Relaxed surfaces of SrCrO4 (I41/amd)

Miller indices refer to the conventional cell with roughly a = 7.5 Å, c = 6.6 Å. A slab's termination, or an adsorbate's site, needn't be the most stable one. Unless it was free, the lattice is the bulk crystal's, which may come from another functional.

A (100) slab (6 Cr, 24 O and 6 Sr atoms), relaxed in r2SCAN+rVV10:
36
Lattice="6.5052 0 0 0 7.486 0 0 0 25.494" pbc="T T F"
O 0.149 1.871 7.728
O 6.356 5.614 7.728
O 4.625 0.568 8.933
O 4.625 3.175 8.933
O 1.88 4.311 8.933
O 1.88 6.918 8.933
Cr 5.641 1.871 8.977
Cr 0.864 5.614 8.977
Sr 2.366 1.871 9.052
Sr 4.139 5.614 9.052
O 0.108 1.871 10.313
O 6.397 5.614 10.313
O 3.04 1.871 11.444
O 3.465 5.614 11.444
O 5.029 0.566 12.747
Sr 0.777 1.871 12.747
Cr 4.038 1.871 12.747
O 5.029 3.177 12.747
O 1.476 4.309 12.747
Cr 2.467 5.614 12.747
Sr 5.728 5.614 12.747
O 1.476 6.92 12.747
O 3.04 1.871 14.05
O 3.465 5.614 14.05
O 0.108 1.871 15.181
O 6.397 5.614 15.181
Sr 2.366 1.871 16.442
Sr 4.139 5.614 16.442
Cr 5.641 1.871 16.517
Cr 0.864 5.614 16.517
O 4.625 0.568 16.561
O 4.625 3.175 16.561
O 1.88 4.311 16.561
O 1.88 6.918 16.561
O 0.149 1.871 17.766
O 6.356 5.614 17.766

A (310) slab (10 Cr, 40 O and 10 Sr atoms), relaxed in r2SCAN+rVV10:
60
Lattice="6.5052 0 0 -3.2526 11.8364 0 0 0 28.5269" pbc="T T F"
O 3.544 7.415 7.713
O 1.454 8.911 8.508
Cr 2.495 7.731 8.91
O 3.177 3.78 8.967
Sr -0.76 7.689 9.015
O 1.501 6.44 9.264
O -1.295 5.395 9.709
O 3.39 0.125 10.029
Sr 0.955 4.197 10.227
Cr 4.181 4.173 10.157
O 3.483 8.163 10.178
O 5.185 2.914 10.523
O 1.377 1.778 10.731
Cr 2.38 0.555 11.208
Sr 5.613 0.579 11.266
O -0.168 8.427 11.278
O 3.202 4.585 11.424
O -1.897 11.155 11.601
O 1.799 10.107 12.09
O 3.354 0.998 12.464
O 0.241 4.944 12.498
Sr -2.433 8.872 12.485
Cr 0.822 8.864 12.513
O 1.825 7.64 12.945
O -1.747 6.581 13.342
O -0.235 1.364 13.542
Cr -0.758 5.338 13.74
Sr 2.501 5.345 13.747
O -0.179 9.29 13.735
O 4.749 4.098 14.137
O 1.756 3.004 14.39
Cr 0.758 1.764 14.787
Sr 4.004 1.757 14.779
O 3.432 9.648 14.792
O 0.235 5.738 14.985
O 1.747 0.521 15.185
O 1.428 11.298 15.582
O -0.241 2.157 16.029
Sr -0.819 10.066 16.042
Cr 2.43 10.074 16.014
O 3.151 6.104 16.063
O 1.453 8.831 16.437
O -1.356 7.783 16.925
O 3.303 2.517 17.103
O 3.421 10.511 17.249
Sr 0.892 6.523 17.261
Cr 4.125 6.547 17.319
O -1.377 5.323 17.796
O 1.32 4.187 18.004
Sr 5.55 2.905 18.3
O -0.23 10.775 18.349
Cr 2.324 2.929 18.37
O 3.115 6.977 18.498
O 1.295 1.707 18.818
O 5.004 0.661 19.262
Sr -2.493 11.249 19.512
O 3.329 3.322 19.56
Cr 0.758 11.208 19.617
O 1.799 10.028 20.019
O -0.291 11.523 20.814

A (110) slab (4 Cr, 16 O and 4 Sr atoms), relaxed in r2SCAN+rVV10:
24
Lattice="6.2128 0 0 -2.8072 5.5425 0 0 0 25.1842" pbc="T T F"
O 4.287 2.824 7.673
O -2.285 5.49 7.673
Cr -2.105 4.157 8.583
Sr 2.405 1.386 8.689
O 2.756 3.819 9.496
O -0.753 4.495 9.496
O 4.196 1.031 10.356
O 0.614 1.74 10.356
Sr 1.001 4.157 11.25
Cr -0.702 1.386 11.275
O 5.768 0.06 12.199
O -0.958 2.711 12.199
O 2.661 0.06 12.985
O 2.148 2.711 12.985
Cr 2.405 1.386 13.909
Sr -2.105 4.157 13.934
O 1.089 1.031 14.828
O 3.72 1.74 14.828
O -0.351 3.819 15.688
O 2.353 4.495 15.688
Sr -0.702 1.386 16.495
Cr 1.001 4.157 16.602
O 1.18 2.824 17.511
O 0.822 5.49 17.511

A (100) slab (10 Cr, 40 O and 10 Sr atoms), relaxed in r2SCAN+rVV10 with the first 16 atoms held:
60
Lattice="6.5052 0 0 0 7.486 0 0 0 32.98" pbc="T T F"
O 3.072 1.871 14.051
O 3.433 5.614 14.051
O 0.181 1.871 15.186
O 6.324 5.614 15.186
O 4.698 0.567 16.49
Sr 2.439 1.871 16.49
Cr 5.692 1.871 16.49
O 4.698 3.176 16.49
O 1.807 4.31 16.49
Cr 0.813 5.614 16.49
Sr 4.066 5.614 16.49
O 1.807 6.918 16.49
O 0.181 1.871 17.794
O 6.324 5.614 17.794
O 3.072 1.871 18.929
O 3.433 5.614 18.929
O 0.149 1.871 7.724
O 6.356 5.614 7.724
O 4.628 0.568 8.932
O 4.628 3.175 8.932
O 1.878 4.311 8.932
O 1.878 6.918 8.932
Cr 5.644 1.871 8.975
Cr 0.861 5.614 8.975
Sr 2.369 1.871 9.052
Sr 4.136 5.614 9.052
O 0.114 1.871 10.309
O 6.391 5.614 10.309
O 3.054 1.871 11.443
O 3.451 5.614 11.443
O 5.049 0.566 12.745
Sr 0.798 1.871 12.737
Cr 4.057 1.871 12.743
O 5.049 3.177 12.745
O 1.456 4.309 12.745
Cr 2.448 5.614 12.743
Sr 5.707 5.614 12.737
O 1.456 6.92 12.745
O 5.049 0.566 20.234
Sr 0.798 1.871 20.243
Cr 4.057 1.871 20.236
O 5.049 3.177 20.234
O 1.456 4.309 20.234
Cr 2.448 5.614 20.236
Sr 5.707 5.614 20.243
O 1.456 6.92 20.234
O 3.054 1.871 21.537
O 3.451 5.614 21.537
O 0.114 1.871 22.671
O 6.391 5.614 22.671
Sr 2.369 1.871 23.928
Sr 4.136 5.614 23.928
O 4.628 0.568 24.048
Cr 5.644 1.871 24.005
O 4.628 3.175 24.048
O 1.878 4.311 24.048
Cr 0.861 5.614 24.005
O 1.878 6.918 24.048
O 0.149 1.871 25.256
O 6.356 5.614 25.256
